Relaxed point defects in HgAl2Li2S5 (C2221)

Each is one defect in a periodic cell, named by the atoms that it adds and removes. Nearby atoms may have rearranged, and its site needn't be the most stable one. Unless it was free, the lattice is the bulk crystal's, which may come from another functional.

P in place of one S atom (Al16Hg8Li16PS39, charge -1), loosely relaxed in r2SCAN:
80
Lattice="0 10.9741 0 0 5.487 -10.7843 -14.0864 2.7435 5.3922" pbc="T T T"
S -2.858 14.918 -9.578
P -0.005 7.054 -9.434
Hg -1.592 5.666 -8.277
Li -4.236 8.222 -8.077
Hg -1.778 10.949 -8.108
Li -4.251 13.7 -8.059
S -5.78 9.609 -6.765
S -5.78 15.085 -6.756
S -8.29 6.858 -6.726
S -0.008 9.476 -6.695
S -8.317 12.348 -6.719
S -2.868 6.966 -6.532
S -2.826 12.474 -6.52
Li -4.309 5.469 -5.39
Al -7.017 8.227 -5.393
Al -1.42 8.211 -5.414
Li -9.849 10.954 -5.403
Li -4.309 10.963 -5.385
Hg -12.301 13.694 -5.381
Al -7.03 13.71 -5.396
Al -1.356 13.709 -5.4
Li -9.837 16.452 -5.43
Hg -12.502 8.415 -5.21
S -2.834 3.945 -4.259
S -2.855 9.438 -4.238
S -0.004 7.009 -4.074
S -8.306 9.587 -4.068
S -8.312 15.083 -4.078
S -5.78 6.844 -4.023
S -5.789 12.331 -4.028
S -14.085 15.237 -4.048
S -11.231 6.695 -3.909
S -11.201 12.207 -3.807
Al -7.077 5.491 -2.704
Hg -1.78 5.508 -2.723
Li -9.799 8.212 -2.716
Li -4.265 8.225 -2.695
Al -12.695 10.994 -2.659
Al -7.069 10.967 -2.697
Hg -1.772 10.954 -2.667
Li -9.755 13.734 -2.684
Li -4.277 13.725 -2.725
Al -12.682 16.48 -2.725
S -11.235 15.251 -1.56
S -11.197 9.78 -1.528
S -5.785 4.129 -1.384
S -14.075 6.689 -1.357
S -5.779 9.61 -1.369
S -8.308 6.871 -1.325
S -0.011 9.43 -1.342
S -8.296 12.354 -1.321
S -2.891 12.521 -1.179
S -2.85 7.016 -1.146
Al -7.001 2.738 -0.001
Al -1.396 2.759 -0.043
Li -9.818 5.478 -0.001
Li -4.332 5.506 -0.014
Hg -12.302 8.207 -0.038
Al -7.018 8.231 0.002
Al -1.404 8.245 0.022
Li -9.81 10.982 0.023
Li -4.283 10.952 0.012
Hg -12.3 13.737 0.017
S -2.885 3.978 1.105
S -8.297 4.094 1.32
S -8.298 9.595 1.332
S -5.785 6.85 1.377
S -5.761 12.333 1.369
S -14.076 15.243 1.366
S -11.232 6.691 1.541
S -11.25 12.178 1.561
Li -9.77 2.722 2.693
Al -12.669 5.467 2.719
Al -7.072 5.481 2.697
Li -9.778 8.22 2.682
Al -12.732 10.966 2.696
Al -7.047 10.97 2.695
S -11.217 4.217 3.827
S -11.258 9.733 3.814
S -14.082 6.735 3.998

P in place of one S atom (Al16Hg8Li16PS39, charge +1), relaxed in r2SCAN:
80
Lattice="0 10.9741 0 0 5.487 -10.7843 -14.0864 2.7435 5.3922" pbc="T T T"
S -2.839 14.98 -9.675
S -0.155 12.442 -9.598
Hg -2.007 11.043 -8.164
Hg -1.731 5.484 -8.102
Li -4.238 8.22 -8.05
Al -7.016 10.986 -8.084
Li -4.253 13.757 -8.118
S -5.752 15.108 -6.784
S -8.305 6.886 -6.722
S -0.233 9.476 -6.667
S -5.756 9.622 -6.75
S -8.268 12.384 -6.74
S -2.856 6.941 -6.517
S -2.875 12.535 -6.512
Li -9.821 16.427 -5.466
Li -4.322 5.449 -5.379
Al -7.009 8.239 -5.397
Li -9.649 11.03 -5.386
Li -4.33 10.987 -5.375
Hg -12.233 13.683 -5.413
Al -6.97 13.737 -5.412
Al -1.351 13.711 -5.414
Hg -12.268 8.186 -5.324
Al -1.464 8.164 -5.313
S -2.803 3.947 -4.261
S -2.921 9.421 -4.222
S -8.239 15.154 -4.123
S -5.749 6.873 -4.042
S -8.295 9.602 -4.039
S -14.025 9.827 -4.021
S -5.77 12.354 -4.012
S -0.004 12.506 -4.005
S -11.238 6.574 -3.801
P -11.411 12.789 -3.342
Al -12.831 16.301 -2.899
Al -7.014 5.522 -2.714
Hg -1.815 5.496 -2.692
Li -9.797 8.233 -2.697
Li -4.324 8.238 -2.692
Hg -1.88 10.944 -2.681
Al -7.022 10.97 -2.68
Li -4.24 13.729 -2.7
Li -9.301 13.784 -2.629
Al -12.842 11.089 -2.533
S -11.561 14.538 -2.014
S -11.282 9.821 -1.574
S -5.768 4.13 -1.383
S -13.999 6.577 -1.4
S -5.747 9.62 -1.353
S -8.285 6.885 -1.348
S -2.904 7.041 -1.191
S -8.221 12.312 -1.243
S -2.807 12.536 -1.137
Al -1.431 8.281 -0.097
Al -6.943 2.741 0.039
Al -1.325 2.771 -0.008
Li -4.32 5.489 -0.026
Hg -12.252 8.208 -0.04
Al -6.994 8.248 0.007
Li -9.818 10.983 0.018
Li -4.305 11.02 -0.002
Li -9.603 5.522 0.073
Hg -12.643 13.568 0.154
S -2.868 3.928 1.099
S -8.292 9.601 1.322
S -14.064 9.732 1.341
S -8.257 4.09 1.355
S -5.75 6.857 1.36
S -5.729 12.341 1.409
S -11.214 6.599 1.461
S -11.211 12.238 1.579
Li -9.75 8.188 2.626
Al -12.673 5.482 2.721
Al -12.689 10.972 2.68
Al -7.054 10.986 2.699
Li -9.768 2.811 2.757
S -11.225 9.708 3.75
S -11.225 4.351 3.986
S -14.047 6.738 4.021
S -14.061 12.232 4.012

P in place of one S atom (Al16Hg8Li16PS39, charge +3), relaxed in r2SCAN:
80
Lattice="0 10.9741 0 0 5.487 -10.7843 -14.0864 2.7435 5.3922" pbc="T T T"
S -2.86 14.784 -9.638
S -2.979 9.457 -9.533
S -0.393 6.7 -9.317
Hg -1.782 11.118 -8.222
Al -6.993 16.47 -8.085
Li -4.309 8.219 -7.952
Li -4.276 13.62 -8.044
Hg -2.239 5.224 -7.838
S -0.068 9.452 -6.833
S -8.263 12.451 -6.788
S -5.707 15.099 -6.771
S -8.174 6.902 -6.675
S -5.76 9.68 -6.734
S -2.739 12.511 -6.491
S -2.884 6.974 -6.375
S -11.563 10.206 -6.261
Hg -11.616 13.837 -5.686
Li -9.257 10.773 -5.621
Al -1.334 8.218 -5.371
Li -4.275 11.003 -5.399
Al -1.23 13.686 -5.381
Al -6.955 13.752 -5.403
Li -4.347 5.411 -5.278
Al -6.9 8.252 -5.344
Li -9.648 16.652 -5.302
Hg -12.734 7.953 -5.179
P -12.471 11.702 -5.044
S -2.83 9.422 -4.275
S -2.72 3.884 -4.211
S -13.917 15.146 -4.163
S -8.252 15.134 -4.105
S -5.715 6.859 -3.956
S -8.216 9.577 -3.995
S -5.752 12.357 -4.041
S -11.179 6.753 -3.795
Hg -1.996 5.638 -2.808
Al -12.651 16.41 -2.751
Al -7.054 5.537 -2.662
Li -9.719 8.286 -2.666
Li -4.246 8.265 -2.663
Al -13.086 10.732 -2.75
Al -6.983 11.001 -2.664
Hg -1.956 11.027 -2.732
Li -4.338 13.769 -2.721
Li -9.436 13.895 -2.558
S -11.3 9.915 -1.763
S -11.188 15.162 -1.649
S -5.787 4.147 -1.367
S -14.011 6.667 -1.392
S -0.066 9.457 -1.432
S -5.732 9.614 -1.364
S -8.326 6.891 -1.299
S -8.26 12.346 -1.297
S -3.045 12.474 -1.162
S -2.822 7.029 -1.095
S -0.047 3.824 -0.96
Hg -12.298 8.27 -0.168
Hg -12.323 13.651 -0.165
Al -6.973 2.76 0.024
Li -9.836 5.501 0.013
Li -4.352 5.485 -0.01
Al -1.294 8.173 0.034
Al -6.995 8.255 -0.011
Li -9.83 11.038 0.008
Li -4.361 10.894 0.078
Al -1.7 2.559 0.181
S -8.293 4.151 1.329
S -5.752 6.869 1.343
S -8.255 9.667 1.283
S -13.997 9.759 1.353
S -5.73 12.369 1.398
S -14.017 15.203 1.452
S -11.316 6.833 1.632
S -11.249 12.373 1.576
Li -9.459 2.561 2.567
Li -9.659 8.344 2.613
Al -7.008 5.523 2.664
Al -12.788 5.6 2.693
Al -12.667 11.059 2.654
S -10.946 10.114 3.747

P in place of one S atom (Al16Hg8Li16PS39, charge +2, atomic moments summing to 0.5 μB), loosely relaxed in r2SCAN:
80
Lattice="0 10.9741 0 0 5.487 -10.7843 -14.0864 2.7435 5.3922" pbc="T T T"
S -2.859 9.41 -9.683
S -2.834 14.979 -9.686
S -0.15 12.456 -9.571
Hg -1.785 5.502 -8.112
Li -4.258 8.207 -8.069
Al -6.991 10.981 -8.101
Hg -2.117 11.042 -8.141
Li -4.265 13.768 -8.127
S -5.739 9.621 -6.761
S -8.244 12.381 -6.756
S -5.751 15.111 -6.788
S -8.285 6.89 -6.737
S -0.254 9.453 -6.644
S -2.879 6.943 -6.512
S -2.884 12.562 -6.499
Li -9.548 10.871 -5.548
Hg -12.259 13.824 -5.479
Li -9.773 16.458 -5.468
Li -4.33 5.437 -5.374
Al -6.983 8.23 -5.411
Li -4.337 10.989 -5.373
Al -6.955 13.731 -5.418
Al -1.352 13.744 -5.417
Al -1.49 8.138 -5.284
Hg -12.246 8.155 -5.342
S -2.803 3.955 -4.247
S -2.934 9.419 -4.21
S -8.243 15.147 -4.135
S -5.741 6.863 -4.047
S -8.274 9.585 -4.049
S -13.987 9.813 -3.999
S -5.763 12.357 -4.012
S -0.038 12.56 -3.965
S -11.209 6.568 -3.795
P -11.74 12.935 -3.288
Al -12.847 16.376 -2.899
Al -7.005 5.519 -2.724
Hg -1.817 5.481 -2.665
Li -9.758 8.221 -2.708
Li -4.332 8.223 -2.683
Al -7.017 10.969 -2.697
Li -4.235 13.723 -2.69
Hg -1.944 10.935 -2.649
Li -9.321 13.906 -2.564
Al -12.872 10.976 -2.417
S -11.661 14.542 -1.939
S -11.223 9.812 -1.56
S -5.773 4.119 -1.395
S -13.995 6.625 -1.389
S -8.266 6.887 -1.358
S -5.741 9.632 -1.364
S -8.261 12.319 -1.295
S -2.896 7.037 -1.179
S -2.779 12.558 -1.108
Al -1.422 8.286 -0.108
Al -6.956 2.735 0.012
Al -1.288 2.776 0.026
Li -4.328 5.477 -0.04
Hg -12.26 8.227 -0.008
Al -6.974 8.252 -0.005
Li -9.774 10.974 0.022
Li -4.303 11.025 -0.012
Li -9.545 5.594 0.133
Hg -12.793 13.53 0.312
S -8.246 4.087 1.344
S -5.735 6.856 1.346
S -8.277 9.594 1.314
S -14.06 9.727 1.36
S -5.743 12.337 1.375
S -11.201 6.617 1.474
S -11.188 12.223 1.551
Li -9.706 8.175 2.614
Li -9.742 2.793 2.724
Al -12.651 5.495 2.731
Al -12.668 10.978 2.672
Al -7.045 10.984 2.687
S -11.154 9.74 3.721
S -11.221 4.3 3.946
S -14.046 12.227 4.002
S -14 6.753 4.066

P in place of one S atom (Al36Hg18Li36PS89, atomic moments summing to 0.5 μB), relaxed in r2SCAN:
180
Lattice="0 0 -16.1765 14.0864 8.2306 0 14.0864 -8.2306 0" pbc="T T T"
Li 23.856 0.009 -16.174
Hg 15.903 2.732 -16.173
Al 12.718 5.488 -16.172
Li 18.355 5.493 -16.172
Hg 16.115 -2.769 -16.14
Hg 1.791 0.003 -16.15
S 11.226 -4.273 -15.043
S 25.313 -1.545 -15.04
S 11.223 1.213 -15.048
S 19.913 -1.341 -14.884
S 14.082 -1.234 -14.884
S 19.861 4.108 -14.852
S 14.035 -6.731 -14.82
S 8.302 -1.385 -14.803
S 5.794 1.354 -14.831
S 22.408 1.383 -14.804
S 8.309 4.108 -14.804
S 14.083 4.254 -14.826
S 2.842 -1.537 -14.606
S 16.932 1.195 -14.609
P 16.961 -4.249 -14.496
Li 9.816 -5.47 -13.468
Al 7.007 -2.74 -13.477
Hg 12.272 -2.696 -13.53
Li 18.631 -2.7 -13.454
Li 4.298 0.012 -13.464
Li 9.814 -0.005 -13.482
Al 15.44 -0.036 -13.513
Al 21.129 0.021 -13.479
Hg 26.314 -0.005 -13.465
Al 7.038 2.739 -13.471
Hg 12.263 2.734 -13.481
Li 18.406 2.739 -13.482
Li 9.815 5.482 -13.472
Al 15.447 5.484 -13.475
Al 15.344 -5.502 -13.418
S 16.903 -1.332 -12.431
S 2.786 1.524 -12.328
S 16.928 4.273 -12.345
S 8.29 -4.103 -12.15
S 13.998 -4.252 -12.086
S 19.903 -4.128 -12.071
S 5.769 -1.356 -12.108
S 22.397 -1.361 -12.15
S 14.094 1.199 -12.143
S 8.315 1.373 -12.147
S 19.862 1.371 -12.109
S 14.071 6.711 -12.132
S 11.228 -1.214 -11.916
S 25.288 1.523 -11.897
S 11.238 4.268 -11.914
Li 18.332 -5.494 -10.784
Hg 15.846 -2.762 -10.77
Li 9.75 -2.745 -10.782
Al 21.177 -2.744 -10.762
Li 18.33 -0.061 -10.841
Hg 1.801 -0.028 -10.763
Al 7.062 0 -10.781
Al 12.714 -0.011 -10.79
Li 23.837 -0.012 -10.76
Li 9.766 2.738 -10.776
Hg 15.892 2.729 -10.793
Al 21.142 2.743 -10.781
Al 12.719 5.476 -10.78
Li 18.352 5.485 -10.785
Al 12.667 -5.502 -10.741
S 11.238 1.2 -9.652
S 11.187 -4.291 -9.616
S 25.324 -1.55 -9.643
S 19.864 -1.385 -9.465
S 5.774 1.366 -9.462
S 19.855 4.103 -9.457
S 14.064 -6.726 -9.418
S 8.294 -1.382 -9.411
S 14.07 -1.241 -9.426
S 22.376 1.361 -9.406
S 8.321 4.101 -9.393
S 14.087 4.248 -9.432
S 16.934 1.171 -9.257
S 16.922 -4.28 -9.216
S 2.85 -1.547 -9.21
Li 9.787 -5.502 -8.057
Al 15.441 -5.491 -8.085
Hg 12.246 -2.761 -8.069
Al 7.002 -2.741 -8.087
Li 18.404 -2.746 -8.09
Li 4.317 0.003 -8.088
Li 9.805 0 -8.09
Al 15.452 -0.009 -8.091
Al 21.087 0.002 -8.085
Hg 26.336 -0.012 -8.074
Al 7.012 2.741 -8.085
Hg 12.254 2.738 -8.087
Li 18.391 2.724 -8.106
Li 9.819 5.486 -8.072
Al 15.453 5.477 -8.082
S 16.933 -1.212 -6.952
S 2.839 1.532 -6.953
S 16.937 4.27 -6.957
S 8.287 -4.099 -6.759
S 22.389 -1.356 -6.768
S 14.084 1.229 -6.75
S 8.297 1.379 -6.761
S 14.082 -4.258 -6.73
S 19.864 -4.105 -6.716
S 5.766 -1.361 -6.713
S 19.854 1.386 -6.715
S 14.089 6.714 -6.739
S 11.226 -1.202 -6.526
S 25.325 1.531 -6.509
S 11.246 4.279 -6.52
Al 12.72 -5.488 -5.376
Li 18.353 -5.489 -5.394
Li 9.755 -2.739 -5.388
Hg 15.905 -2.743 -5.381
Al 21.157 -2.741 -5.398
Hg 1.811 0.005 -5.383
Al 7.057 -0.001 -5.392
Al 12.715 0.001 -5.399
Li 18.351 0.004 -5.389
Li 23.844 0 -5.387
Li 9.765 2.741 -5.403
Hg 15.893 2.749 -5.395
Al 21.142 2.749 -5.389
Al 12.726 5.488 -5.387
Li 18.339 5.497 -5.383
S 11.234 -4.273 -4.261
S 25.328 -1.534 -4.261
S 11.238 1.214 -4.267
S 19.874 -1.375 -4.076
S 5.775 1.365 -4.062
S 19.852 4.112 -4.069
S 14.095 -6.712 -4.026
S 8.291 -1.377 -4.019
S 14.075 -1.226 -4.05
S 22.388 1.371 -4.025
S 8.315 4.106 -4.034
S 14.088 4.264 -4.034
S 16.935 -4.287 -3.824
S 2.847 -1.509 -3.802
S 16.926 1.222 -3.836
Li 9.808 -5.476 -2.7
Al 15.446 -5.468 -2.669
Hg 12.278 -2.758 -2.676
Al 7.003 -2.739 -2.697
Li 18.407 -2.728 -2.713
Li 4.302 0.043 -2.654
Li 9.809 0.005 -2.71
Al 15.438 0.014 -2.711
Al 21.105 0.009 -2.702
Hg 26.339 0.008 -2.697
Al 7.029 2.747 -2.711
Hg 12.259 2.747 -2.697
Li 18.403 2.749 -2.694
Li 9.821 5.487 -2.707
Al 15.454 5.494 -2.685
S 16.93 -1.186 -1.6
S 16.931 4.281 -1.55
S 2.84 1.595 -1.474
S 8.298 -4.094 -1.375
S 19.903 -4.071 -1.352
S 22.415 -1.346 -1.39
S 14.075 1.245 -1.358
S 8.303 1.384 -1.375
S 14.088 -4.232 -1.33
S 5.775 -1.351 -1.321
S 19.873 1.39 -1.328
S 14.082 6.724 -1.341
S 11.222 -1.196 -1.151
S 25.312 1.544 -1.138
S 11.236 4.288 -1.135
Al 12.708 -5.471 -0.01
Li 18.512 -5.473 -0.03
Li 9.763 -2.737 -0.007
Al 21.191 -2.726 -0.013
Al 7.073 -0.002 0.002
Al 12.703 0.009 -0.014
Li 18.353 0.008 -0.023
Li 9.762 2.749 -0.007
Al 21.157 2.753 -0.001
